Relaxed structures from a DFT study of Ti on Mo's site beside an adatom of H in free-standing monolayer 2H-MoS2

They can include metastable forms and reference structures, such as a clean host or a free molecule. Learned potentials proposed many of the starting structures, and made any amorphous part.

A slab (HMo35S72Ti, charge +1, net moment 2 μB), relaxed in HSE06:
109
Lattice="18.902 0 0 -9.451 16.3696 0 0 0 19" pbc="T T F"
S 3.164 1.827 7.333
S 6.307 1.82 7.334
S 9.447 1.82 7.334
S 12.592 1.821 7.343
S 0.001 1.865 7.345
S 7.876 4.547 7.331
S 11.021 4.546 7.333
S -1.579 4.58 7.331
S 1.586 4.563 7.336
S 4.729 4.552 7.334
S 14.168 4.553 7.333
S -3.152 7.282 7.332
S 0.003 7.284 7.331
S 3.152 7.28 7.331
S 6.3 7.271 7.334
S 9.448 7.271 7.333
S 12.599 7.274 7.331
S -4.721 9.999 7.331
S -1.572 10.005 7.331
S 1.575 10.004 7.334
S 4.719 9.993 7.338
S 7.873 9.994 7.343
S 11.027 9.993 7.333
S -6.274 12.712 7.331
S -3.141 12.729 7.331
S 0.001 12.731 7.334
S 3.144 12.728 7.344
S 6.273 12.698 7.336
S -7.835 15.438 7.344
S -4.706 15.462 7.336
S -1.57 15.458 7.331
S 1.563 15.459 7.338
S 4.683 15.453 7.337
S 15.743 1.824 7.353
S 9.452 12.722 7.353
S 7.867 15.455 7.459
Mo 3.181 0.015 8.887
Mo 6.317 -0.002 8.883
Mo 9.445 0.001 8.885
Mo 15.642 0.006 8.906
Ti 0.111 0.063 8.889
Mo 1.603 2.747 8.887
Mo 4.733 2.733 8.883
Mo 7.877 2.731 8.882
Mo 11.017 2.73 8.885
Mo 14.166 2.743 8.89
Mo -1.578 2.786 8.887
Mo 0.002 5.472 8.883
Mo 3.157 5.47 8.883
Mo 6.304 5.455 8.882
Mo 9.449 5.455 8.882
Mo 12.596 5.46 8.882
Mo 15.742 5.467 8.883
Mo -4.727 8.184 8.88
Mo -1.574 8.19 8.881
Mo 1.577 8.188 8.883
Mo 4.724 8.179 8.885
Mo 7.873 8.176 8.885
Mo 11.026 8.178 8.882
Mo -3.145 10.911 8.881
Mo 0.001 10.913 8.883
Mo 3.146 10.905 8.888
Mo 6.287 10.893 8.895
Mo 9.458 10.897 8.89
Mo 12.606 10.899 8.883
Mo 7.826 13.543 8.905
Mo -7.826 13.61 8.887
Mo -4.711 13.635 8.883
Mo -1.571 13.641 8.883
Mo 1.567 13.641 8.888
Mo 4.717 13.636 8.897
Mo 3.126 16.367 8.895
S 7.861 15.451 10.33
S 3.168 1.829 10.438
S 6.308 1.82 10.431
S 9.444 1.821 10.434
S 12.585 1.829 10.437
S 15.739 1.844 10.434
S 0.003 1.874 10.435
S 7.876 4.547 10.432
S 11.02 4.55 10.432
S -1.579 4.585 10.437
S 1.587 4.567 10.432
S 4.73 4.553 10.431
S 14.166 4.562 10.435
S -3.152 7.284 10.43
S 0.001 7.286 10.432
S 3.15 7.279 10.435
S 6.3 7.268 10.434
S 9.451 7.269 10.431
S 12.601 7.275 10.431
S -4.719 9.997 10.43
S -1.574 10.004 10.431
S 1.57 10.001 10.435
S 4.712 9.984 10.44
S 7.877 9.984 10.437
S 11.034 9.987 10.435
S -6.269 12.709 10.437
S -3.141 12.727 10.432
S -0.004 12.728 10.435
S 3.135 12.723 10.437
S 9.466 12.708 10.433
S -7.826 15.435 10.435
S -4.702 15.461 10.432
S -1.572 15.457 10.435
S 1.552 15.458 10.44
S 6.261 12.686 10.463
S 4.666 15.449 10.463
H 7.717 15.363 11.669

A slab (HMo35S72Ti, charge +1), relaxed in HSE06:
109
Lattice="18.902 0 0 -9.451 16.3696 0 0 0 19" pbc="T T F"
S 3.164 1.826 7.334
S 6.307 1.82 7.335
S 9.447 1.82 7.335
S 12.59 1.821 7.343
S 0.003 1.868 7.345
S 7.875 4.547 7.333
S 11.02 4.546 7.334
S -1.58 4.582 7.332
S 1.587 4.566 7.336
S 4.729 4.552 7.335
S 14.167 4.553 7.333
S -3.152 7.283 7.332
S 0.003 7.286 7.332
S 3.151 7.281 7.332
S 6.3 7.271 7.335
S 9.447 7.271 7.335
S 12.599 7.274 7.332
S -4.72 9.998 7.332
S -1.572 10.005 7.332
S 1.575 10.004 7.335
S 4.718 9.992 7.339
S 7.872 9.993 7.344
S 11.027 9.992 7.334
S -6.273 12.71 7.332
S -3.14 12.729 7.333
S 0.001 12.73 7.335
S 3.142 12.727 7.345
S 6.271 12.696 7.338
S -7.83 15.437 7.344
S -4.702 15.46 7.336
S -1.569 15.458 7.332
S 1.561 15.459 7.339
S 4.68 15.452 7.338
S 15.743 1.825 7.351
S 9.452 12.721 7.352
S 7.866 15.454 7.464
Mo 3.185 0.012 8.886
Mo 6.317 -0.002 8.884
Mo 9.445 0.001 8.886
Mo 15.641 0.007 8.905
Ti 0.109 0.061 8.883
Mo 4.733 2.732 8.884
Mo 7.876 2.731 8.884
Mo 11.017 2.73 8.886
Mo 14.166 2.742 8.89
Mo -1.58 2.786 8.886
Mo 1.603 2.752 8.886
Mo 0.002 5.473 8.884
Mo 3.157 5.471 8.884
Mo 6.303 5.455 8.884
Mo 9.448 5.455 8.883
Mo 12.595 5.459 8.882
Mo 15.741 5.468 8.883
Mo -1.575 8.19 8.882
Mo 1.576 8.188 8.884
Mo 4.723 8.179 8.886
Mo 7.873 8.175 8.887
Mo 11.026 8.178 8.883
Mo 14.175 8.184 8.881
Mo -3.145 10.911 8.882
Mo 0 10.913 8.884
Mo 3.145 10.905 8.889
Mo 6.286 10.891 8.896
Mo 9.458 10.897 8.89
Mo 12.606 10.898 8.884
Mo 7.826 13.542 8.905
Mo -7.828 13.608 8.886
Mo -4.71 13.635 8.884
Mo -1.571 13.64 8.884
Mo 1.566 13.64 8.889
Mo 4.714 13.635 8.898
Mo 3.124 16.368 8.896
S 7.859 15.45 10.328
S 3.166 1.828 10.437
S 6.307 1.82 10.432
S 9.444 1.821 10.435
S 12.585 1.829 10.438
S 15.738 1.845 10.433
S 0.004 1.872 10.429
S 7.876 4.547 10.433
S 11.02 4.55 10.433
S -1.58 4.585 10.436
S 1.587 4.568 10.432
S 4.73 4.552 10.432
S 14.166 4.561 10.435
S -3.153 7.284 10.431
S 0.001 7.286 10.434
S 3.149 7.279 10.437
S 6.299 7.268 10.435
S 9.451 7.268 10.433
S 12.6 7.274 10.432
S -4.719 9.997 10.432
S -1.574 10.004 10.433
S 1.57 10.001 10.436
S 4.711 9.984 10.442
S 7.876 9.984 10.438
S 11.033 9.987 10.436
S -6.27 12.709 10.436
S -3.14 12.727 10.434
S -0.004 12.728 10.436
S 3.134 12.722 10.439
S 9.467 12.708 10.434
S -7.826 15.436 10.43
S -4.7 15.46 10.432
S -1.572 15.457 10.437
S 1.551 15.458 10.441
S 6.26 12.685 10.462
S 4.665 15.449 10.462
H 7.723 15.368 11.668

A slab (HMo35S72Ti, charge +1), relaxed in HSE06:
109
Lattice="18.902 0 0 -9.451 16.3696 0 0 0 19" pbc="T T F"
S 3.165 1.827 7.334
S 6.308 1.82 7.335
S 9.448 1.82 7.335
S 12.591 1.821 7.345
S 0.004 1.868 7.347
S 7.876 4.547 7.333
S 11.021 4.546 7.335
S -1.579 4.581 7.333
S 1.587 4.566 7.336
S 4.73 4.552 7.335
S 14.168 4.553 7.335
S -3.152 7.282 7.333
S 0.003 7.286 7.333
S 3.152 7.281 7.332
S 6.3 7.271 7.335
S 9.448 7.271 7.334
S 12.6 7.274 7.332
S -4.72 9.998 7.333
S -1.572 10.006 7.332
S 1.575 10.005 7.335
S 4.718 9.992 7.339
S 7.873 9.993 7.343
S 11.028 9.993 7.333
S -6.272 12.71 7.332
S -3.14 12.729 7.333
S 0.001 12.731 7.335
S 3.143 12.728 7.345
S 6.271 12.696 7.337
S -7.831 15.438 7.346
S -4.702 15.461 7.336
S -1.569 15.458 7.332
S 1.562 15.46 7.34
S 4.681 15.453 7.339
S 15.744 1.825 7.353
S 9.453 12.721 7.351
S 7.867 15.455 7.463
Mo 3.186 0.012 8.886
Mo 6.317 -0.001 8.884
Mo 9.445 0.001 8.886
Mo 12.576 -0.002 8.897
Mo 15.643 0.007 8.905
Ti 0.11 0.061 8.886
Mo 4.734 2.733 8.884
Mo 7.877 2.731 8.884
Mo 11.018 2.73 8.887
Mo 14.167 2.742 8.891
Mo -1.579 2.786 8.887
Mo 1.603 2.752 8.887
Mo 0.003 5.473 8.884
Mo 3.158 5.471 8.884
Mo 6.304 5.456 8.883
Mo 9.449 5.455 8.883
Mo 12.596 5.46 8.883
Mo 15.742 5.468 8.884
Mo -4.727 8.184 8.882
Mo -1.574 8.19 8.882
Mo 1.577 8.189 8.884
Mo 4.724 8.179 8.886
Mo 7.873 8.176 8.886
Mo 11.027 8.178 8.882
Mo -3.145 10.911 8.882
Mo 0 10.913 8.884
Mo 3.146 10.906 8.889
Mo 6.287 10.892 8.896
Mo 9.458 10.897 8.889
Mo 12.606 10.898 8.883
Mo 7.826 13.542 8.904
Mo -7.827 13.607 8.886
Mo -4.71 13.635 8.884
Mo -1.571 13.641 8.884
Mo 1.567 13.641 8.89
Mo 4.715 13.635 8.898
S 7.859 15.448 10.329
S 3.168 1.828 10.437
S 6.308 1.82 10.432
S 9.444 1.822 10.435
S 12.585 1.829 10.439
S 15.74 1.844 10.435
S 0.005 1.873 10.431
S 7.877 4.547 10.433
S -1.579 4.585 10.437
S 1.588 4.569 10.433
S 4.731 4.553 10.432
S 11.021 4.55 10.433
S 14.166 4.562 10.436
S -3.152 7.285 10.432
S 0.001 7.287 10.434
S 3.15 7.28 10.437
S 6.3 7.268 10.435
S 9.451 7.269 10.432
S 12.6 7.275 10.432
S -4.719 9.997 10.431
S -1.574 10.004 10.433
S 1.571 10.002 10.436
S 4.713 9.984 10.441
S 7.877 9.984 10.437
S 11.033 9.987 10.435
S -6.269 12.709 10.437
S -3.14 12.727 10.433
S -0.004 12.729 10.436
S 3.135 12.723 10.439
S 9.467 12.708 10.433
S -7.825 15.436 10.431
S -4.7 15.46 10.433
S -1.572 15.458 10.437
S 1.551 15.458 10.442
S 6.262 12.686 10.462
S 4.666 15.449 10.463
H 7.719 15.362 11.668

A slab (HMo35S72Ti, net moment 1 μB), relaxed in HSE06:
109
Lattice="18.902 0 0 -9.451 16.3696 0 0 0 19" pbc="T T F"
S 3.143 1.814 7.346
S 6.302 1.819 7.329
S 9.45 1.819 7.332
S 12.594 1.818 7.341
S 15.737 1.827 7.341
S 0.011 1.859 7.344
S 4.727 4.548 7.329
S 7.875 4.546 7.331
S 11.023 4.546 7.332
S -1.583 4.562 7.332
S 1.579 4.587 7.322
S 14.171 4.552 7.334
S -3.152 7.282 7.327
S -0.002 7.288 7.327
S 3.152 7.285 7.329
S 6.301 7.274 7.332
S 9.449 7.272 7.332
S 12.6 7.274 7.331
S -4.721 9.999 7.327
S -1.572 10.005 7.327
S 1.576 10.007 7.328
S 4.722 9.999 7.333
S 7.872 9.997 7.341
S 11.028 9.996 7.334
S -6.292 12.717 7.332
S -3.141 12.724 7.327
S 0.003 12.731 7.328
S 3.15 12.731 7.337
S 6.292 12.713 7.339
S 9.451 12.714 7.341
S -7.835 15.449 7.343
S -4.689 15.443 7.322
S -1.566 15.457 7.329
S 1.57 15.459 7.333
S 4.705 15.461 7.339
S 7.866 15.454 7.411
Ti 0.037 0.019 8.868
Mo 9.45 -0.001 8.88
Mo 15.681 0.029 8.901
Mo 4.727 2.729 8.877
Mo 7.874 2.727 8.879
Mo 11.019 2.73 8.882
Mo 14.167 2.739 8.888
Mo 17.307 2.75 8.883
Mo 1.576 2.797 8.878
Mo -3.155 5.472 8.879
Mo -0.001 5.476 8.877
Mo 3.156 5.47 8.877
Mo 6.299 5.456 8.879
Mo 9.449 5.455 8.88
Mo 12.596 5.459 8.88
Mo -4.724 8.186 8.877
Mo -1.576 8.191 8.876
Mo 1.574 8.192 8.877
Mo 4.725 8.184 8.88
Mo 7.874 8.177 8.883
Mo 11.026 8.179 8.88
Mo -6.29 10.901 8.879
Mo -3.146 10.909 8.876
Mo 0.001 10.914 8.877
Mo 3.147 10.909 8.882
Mo 6.287 10.899 8.889
Mo 9.456 10.899 8.888
Mo -4.71 13.631 8.878
Mo -1.57 13.637 8.877
Mo 1.571 13.64 8.882
Mo 4.72 13.638 8.888
Mo 7.866 13.564 8.901
Mo 11.034 13.613 8.884
Mo -6.241 16.335 8.878
Mo -3.136 16.367 8.877
Mo 3.132 16.365 8.889
S 7.86 15.45 10.348
S 3.144 1.815 10.41
S 6.301 1.818 10.426
S 9.446 1.819 10.429
S 12.588 1.824 10.433
S 15.737 1.847 10.439
S 0.012 1.862 10.412
S 4.726 4.547 10.426
S 7.874 4.545 10.426
S 11.022 4.549 10.429
S -1.581 4.568 10.427
S 1.579 4.588 10.433
S 14.171 4.561 10.429
S -3.15 7.284 10.428
S -0.002 7.288 10.427
S 3.15 7.283 10.427
S 6.299 7.27 10.429
S 9.451 7.27 10.429
S 12.602 7.275 10.427
S -4.718 9.999 10.428
S -1.573 10.005 10.426
S 1.572 10.005 10.428
S 4.714 9.992 10.434
S 7.873 9.989 10.433
S 11.036 9.991 10.429
S -6.286 12.716 10.427
S -3.14 12.723 10.427
S -0.001 12.728 10.428
S 3.142 12.727 10.431
S 6.277 12.7 10.446
S 9.468 12.704 10.44
S -7.832 15.448 10.413
S -4.688 15.442 10.433
S -1.569 15.456 10.427
S 1.56 15.456 10.434
S 4.687 15.455 10.446
H 7.675 15.344 11.678

A slab (HMo35S72Ti, net moment 1 μB), relaxed in HSE06:
109
Lattice="18.902 0 0 -9.451 16.3696 0 0 0 19" pbc="T T F"
S 9.452 7.278 7.75
S -6.273 12.719 7.748
S 0 12.728 7.749
S 6.274 12.719 7.748
S 0 1.838 7.827
S 3.15 1.829 7.785
S 6.302 1.822 7.76
S 9.452 1.82 7.752
S 12.601 1.822 7.762
S 15.752 1.829 7.786
S -1.578 4.535 7.787
S 1.578 4.535 7.786
S 4.726 4.549 7.764
S 7.877 4.549 7.752
S 11.026 4.549 7.752
S 14.176 4.549 7.766
S -3.148 7.272 7.758
S 0 7.259 7.769
S 3.148 7.272 7.757
S 6.301 7.276 7.751
S 12.602 7.276 7.752
S -4.719 9.998 7.751
S -1.572 9.996 7.752
S 1.572 9.996 7.752
S 4.72 9.999 7.75
S 7.876 10.006 7.75
S 11.027 10.006 7.751
S -3.142 12.73 7.751
S 3.143 12.73 7.751
S 9.452 12.749 7.774
S -7.867 15.455 7.79
S -4.717 15.466 7.762
S -1.571 15.459 7.75
S 1.572 15.459 7.751
S 4.718 15.467 7.763
S 7.867 15.454 7.791
Ti 0.001 0.037 9.317
Mo 3.179 0.016 9.323
Mo 9.451 -0.001 9.299
Mo 15.723 0.016 9.325
Mo 4.738 2.735 9.319
Mo 7.881 2.731 9.301
Mo 11.022 2.731 9.302
Mo 14.165 2.734 9.321
Mo -3.158 5.467 9.318
Mo 0 5.452 9.329
Mo 3.158 5.467 9.316
Mo 6.306 5.461 9.303
Mo 9.451 5.46 9.298
Mo 12.596 5.461 9.304
Mo -4.725 8.185 9.301
Mo -1.575 8.184 9.307
Mo 1.576 8.184 9.307
Mo 4.725 8.184 9.3
Mo 7.876 8.188 9.297
Mo 11.027 8.188 9.298
Mo -6.293 10.906 9.3
Mo -3.144 10.91 9.299
Mo 0 10.91 9.299
Mo 3.145 10.91 9.299
Mo 6.294 10.906 9.299
Mo 9.451 10.915 9.301
Mo -7.819 13.613 9.309
Mo -4.712 13.637 9.304
Mo -1.569 13.639 9.299
Mo 1.57 13.639 9.299
Mo 4.712 13.637 9.304
Mo 7.82 13.613 9.31
Mo -3.136 16.367 9.305
Mo 3.136 16.367 9.306
Mo 1.614 2.741 9.359
Mo 17.288 2.74 9.36
S 9.451 1.819 10.848
S 7.881 4.551 10.848
S 11.021 4.551 10.849
S 6.305 7.28 10.848
S 9.451 7.279 10.844
S 12.598 7.28 10.849
S -4.719 10 10.848
S 4.72 10 10.847
S 7.875 10.003 10.847
S 11.027 10.003 10.847
S -3.138 12.727 10.849
S 0 12.728 10.847
S 3.138 12.727 10.849
S 9.452 12.739 10.838
S 3.192 1.82 10.884
S 6.319 1.818 10.854
S 12.583 1.818 10.856
S 15.711 1.82 10.886
S -1.6 4.581 10.883
S 1.601 4.581 10.882
S 4.741 4.559 10.86
S 14.161 4.559 10.862
S -3.155 7.288 10.858
S 0.001 7.283 10.861
S 3.156 7.288 10.857
S -1.573 10.004 10.851
S 1.573 10.004 10.85
S -6.267 12.71 10.86
S 6.268 12.71 10.86
S -7.835 15.434 10.852
S 7.836 15.433 10.852
S -4.7 15.456 10.859
S -1.566 15.456 10.851
S 1.566 15.455 10.851
S 4.7 15.455 10.86
S 0 2.01 11.034
H 0.001 0.628 11.252

A slab (HMo35S72Ti, charge +2, net moment 1 μB), relaxed in HSE06:
109
Lattice="18.902 0 0 -9.451 16.3696 0 0 0 19" pbc="T T F"
S 3.16 1.818 7.337
S 6.309 1.823 7.325
S 9.449 1.821 7.325
S 12.588 1.821 7.336
S 15.737 1.823 7.345
S 0.01 1.87 7.343
S 7.877 4.547 7.325
S 11.02 4.547 7.326
S -1.584 4.582 7.322
S 1.586 4.588 7.318
S 4.733 4.553 7.323
S 14.165 4.554 7.326
S -3.155 7.283 7.323
S 0.001 7.29 7.324
S 3.155 7.284 7.325
S 6.301 7.272 7.325
S 9.449 7.27 7.326
S 12.598 7.272 7.322
S -4.721 9.996 7.323
S -1.572 10.005 7.323
S 1.576 10.006 7.326
S 4.721 9.994 7.332
S 7.873 9.99 7.335
S 11.026 9.989 7.326
S -6.273 12.705 7.318
S -3.139 12.726 7.325
S 0.003 12.731 7.326
S 3.145 12.728 7.339
S 6.274 12.696 7.332
S 9.453 12.718 7.346
S -7.824 15.44 7.342
S -4.682 15.448 7.316
S -1.564 15.458 7.325
S 1.563 15.46 7.332
S 4.68 15.454 7.335
S 7.855 15.446 7.452
Ti 0.083 0.038 8.867
Mo 6.318 0 8.875
Mo 9.447 0.004 8.879
Mo 12.576 0.001 8.891
Mo 15.641 0.008 8.903
Mo 4.732 2.734 8.875
Mo 7.88 2.729 8.876
Mo 11.016 2.731 8.88
Mo 14.164 2.741 8.884
Mo -1.586 2.788 8.877
Mo 1.589 2.798 8.876
Mo 0.001 5.473 8.875
Mo 3.162 5.469 8.875
Mo 6.303 5.458 8.876
Mo 9.449 5.455 8.875
Mo 12.595 5.46 8.875
Mo 15.74 5.469 8.875
Mo -1.576 8.191 8.874
Mo 1.577 8.191 8.876
Mo 4.727 8.18 8.879
Mo 7.873 8.173 8.879
Mo 11.028 8.175 8.875
Mo 14.173 8.183 8.873
Mo -3.145 10.907 8.874
Mo 0 10.913 8.876
Mo 3.146 10.905 8.883
Mo 6.291 10.892 8.891
Mo 9.456 10.894 8.884
Mo 12.606 10.898 8.875
Mo 7.826 13.54 8.904
Mo -7.822 13.595 8.878
Mo -4.714 13.633 8.875
Mo -1.568 13.64 8.876
Mo 1.567 13.641 8.883
Mo 4.718 13.635 8.893
Mo -6.224 16.351 8.876
S 7.849 15.441 10.338
S 3.161 1.82 10.413
S 6.308 1.824 10.425
S 9.445 1.823 10.431
S 12.582 1.831 10.434
S 15.734 1.847 10.429
S 0.012 1.87 10.409
S 7.877 4.547 10.425
S -1.583 4.585 10.429
S 1.586 4.588 10.432
S 4.733 4.552 10.426
S 11.019 4.551 10.427
S 14.164 4.563 10.429
S -3.155 7.285 10.425
S -0.001 7.289 10.425
S 3.152 7.281 10.427
S 6.301 7.268 10.43
S 9.452 7.267 10.427
S 12.6 7.273 10.426
S -4.719 9.995 10.425
S -1.574 10.004 10.426
S 1.57 10.002 10.43
S 4.714 9.984 10.435
S 7.878 9.979 10.434
S 11.033 9.983 10.428
S -6.27 12.704 10.434
S -3.14 12.724 10.424
S -0.003 12.728 10.43
S 3.135 12.722 10.433
S 9.472 12.703 10.429
S -7.823 15.44 10.411
S -4.682 15.448 10.434
S -1.568 15.458 10.429
S 1.551 15.459 10.436
S 6.261 12.682 10.46
S 4.663 15.449 10.458
H 7.745 15.383 11.684

A slab (HMo35S72Ti, charge -1), relaxed in r2SCAN+rVV10:
109
Lattice="19.0338 0 0 -9.5169 16.4837 0 0 0 19" pbc="T T F"
S 3.171 1.83 7.347
S 6.344 1.828 7.34
S 9.515 1.83 7.338
S 12.686 1.83 7.344
S 15.858 1.841 7.346
S 0.006 1.854 7.342
S -1.586 4.589 7.34
S 1.589 4.592 7.336
S 4.756 4.578 7.34
S 7.928 4.577 7.339
S 11.102 4.578 7.34
S 14.275 4.582 7.342
S -3.17 7.33 7.336
S 0.001 7.332 7.336
S 3.171 7.33 7.335
S 6.343 7.324 7.339
S 9.516 7.325 7.34
S 12.69 7.326 7.339
S -4.753 10.072 7.337
S -1.584 10.074 7.335
S 1.585 10.074 7.334
S 4.754 10.067 7.336
S 7.929 10.07 7.345
S 11.106 10.07 7.342
S -6.335 12.814 7.341
S -3.167 12.817 7.336
S 0 12.818 7.334
S 3.168 12.817 7.337
S 6.335 12.804 7.332
S 9.525 12.811 7.347
S -7.907 15.561 7.342
S -4.745 15.562 7.337
S -1.583 15.563 7.335
S 1.579 15.565 7.336
S 4.74 15.566 7.332
S 7.937 15.57 7.405
Ti 0.073 0.041 8.898
Mo 15.795 0.02 8.902
Mo 4.76 2.747 8.895
Mo 7.93 2.745 8.894
Mo 11.099 2.746 8.895
Mo -1.597 2.769 8.9
Mo 1.597 2.775 8.898
Mo 14.271 2.753 8.9
Mo -3.171 5.506 8.895
Mo 0.003 5.507 8.895
Mo 3.172 5.505 8.894
Mo 6.342 5.494 8.894
Mo 9.515 5.493 8.894
Mo 12.688 5.496 8.895
Mo -4.755 8.243 8.894
Mo -1.584 8.247 8.892
Mo 1.586 8.247 8.892
Mo 4.755 8.24 8.893
Mo 7.928 8.237 8.896
Mo 11.104 8.239 8.895
Mo -6.334 10.983 8.896
Mo -3.166 10.987 8.893
Mo 0.001 10.989 8.891
Mo 3.168 10.985 8.892
Mo 6.33 10.979 8.898
Mo 9.521 10.981 8.9
Mo -7.917 13.714 8.901
Mo -4.746 13.731 8.895
Mo -1.581 13.732 8.892
Mo 1.581 13.734 8.892
Mo 4.752 13.732 8.892
Mo 7.915 13.667 8.902
Mo -6.314 16.478 8.899
Mo -3.162 16.476 8.894
Mo -0.002 16.48 8.893
Mo 3.158 16.475 8.897
S 7.934 15.569 10.343
S 3.175 1.832 10.448
S 6.345 1.828 10.449
S 9.513 1.829 10.449
S 4.756 4.58 10.449
S 7.928 4.576 10.449
S 11.101 4.578 10.449
S 0.001 7.334 10.45
S 6.341 7.323 10.45
S 9.516 7.323 10.45
S 12.692 7.326 10.449
S -1.582 10.075 10.449
S 1.584 10.074 10.449
S 0.001 12.817 10.449
S 3.166 12.816 10.446
S 12.681 1.831 10.451
S 0.009 1.865 10.457
S 15.856 1.851 10.455
S -1.586 4.595 10.453
S 1.59 4.597 10.454
S 14.274 4.587 10.451
S -3.169 7.333 10.451
S 3.17 7.331 10.45
S -4.75 10.071 10.451
S 4.748 10.065 10.452
S 7.926 10.065 10.452
S 11.111 10.066 10.451
S -6.33 12.812 10.454
S -3.163 12.816 10.45
S 6.323 12.798 10.46
S 9.531 12.805 10.456
S -7.897 15.558 10.458
S -4.74 15.561 10.455
S -1.582 15.562 10.45
S 1.574 15.562 10.451
S 4.729 15.56 10.459
H 7.7 15.434 11.668

A slab (HMo35S72Ti, charge -1), relaxed in r2SCAN+rVV10:
109
Lattice="19.0338 0 0 -9.5169 16.4837 0 0 0 19" pbc="T T F"
S 3.165 1.833 7.814
S 6.341 1.831 7.789
S 9.517 1.83 7.782
S 12.693 1.831 7.789
S 15.87 1.833 7.814
S -1.587 4.571 7.805
S 1.587 4.571 7.805
S 4.756 4.577 7.792
S 7.93 4.579 7.782
S 11.105 4.579 7.782
S 14.279 4.577 7.792
S -3.169 7.325 7.784
S 0 7.316 7.792
S 3.17 7.325 7.784
S 6.343 7.326 7.78
S 9.517 7.328 7.778
S 12.691 7.326 7.78
S -4.754 10.072 7.777
S -1.584 10.069 7.779
S 1.584 10.069 7.779
S 4.754 10.072 7.777
S 7.93 10.077 7.779
S 11.105 10.077 7.779
S -6.339 12.819 7.781
S -3.169 12.819 7.779
S 0 12.817 7.777
S 3.17 12.819 7.779
S 6.339 12.819 7.781
S 9.517 12.828 7.791
S -7.925 15.568 7.802
S -4.755 15.569 7.789
S -1.585 15.565 7.78
S 1.585 15.565 7.78
S 4.756 15.569 7.789
S 7.926 15.568 7.802
S 0 1.841 7.852
Mo 7.933 2.747 9.338
Mo 11.101 2.747 9.338
Mo -3.175 5.505 9.349
Mo 3.176 5.505 9.349
Mo 6.346 5.497 9.339
Mo 9.517 5.496 9.334
Mo 12.688 5.497 9.339
Mo -4.756 8.244 9.335
Mo -1.585 8.243 9.34
Mo 1.586 8.243 9.34
Mo 4.757 8.244 9.335
Mo 7.93 8.244 9.333
Mo 11.104 8.244 9.333
Mo -6.336 10.986 9.334
Mo -3.168 10.986 9.334
Mo 0 10.987 9.334
Mo 3.168 10.986 9.334
Mo 6.336 10.986 9.334
Mo 9.517 10.989 9.336
Mo -7.919 13.718 9.345
Mo -4.75 13.731 9.339
Mo -1.582 13.732 9.335
Mo 1.583 13.732 9.334
Mo 4.751 13.731 9.339
Mo 7.919 13.718 9.345
Mo -3.163 16.478 9.341
Mo 0 16.48 9.336
Mo 3.164 16.478 9.341
Ti 9.517 16.469 9.349
Mo 3.194 0.004 9.357
Mo 15.84 0.004 9.357
Mo 14.27 2.75 9.354
Mo 1.613 2.766 9.386
Mo 4.765 2.75 9.354
Mo 17.422 2.766 9.386
Mo 0 5.496 9.358
S 3.2 1.828 10.921
S 6.356 1.828 10.898
S 9.517 1.829 10.892
S 12.678 1.828 10.898
S 15.835 1.827 10.921
S -1.604 4.611 10.921
S 1.604 4.611 10.921
S 4.767 4.588 10.902
S 7.934 4.581 10.891
S 11.1 4.581 10.891
S 14.267 4.588 10.902
S -3.176 7.339 10.898
S 0 7.336 10.901
S 3.176 7.339 10.898
S 6.346 7.331 10.89
S 9.517 7.329 10.888
S 12.688 7.331 10.89
S -4.754 10.073 10.891
S -1.584 10.075 10.892
S 1.585 10.075 10.892
S 4.754 10.073 10.891
S 7.929 10.074 10.888
S 11.106 10.074 10.888
S -6.333 12.808 10.897
S -3.165 12.815 10.892
S 0 12.816 10.891
S 3.166 12.815 10.892
S 6.333 12.808 10.896
S 9.517 12.815 10.895
S -7.897 15.543 10.908
S 7.897 15.543 10.908
S -4.74 15.559 10.902
S -1.58 15.561 10.894
S 1.58 15.561 10.894
S 4.741 15.559 10.902
S 0 1.989 11.043
H 0 0.571 11.223
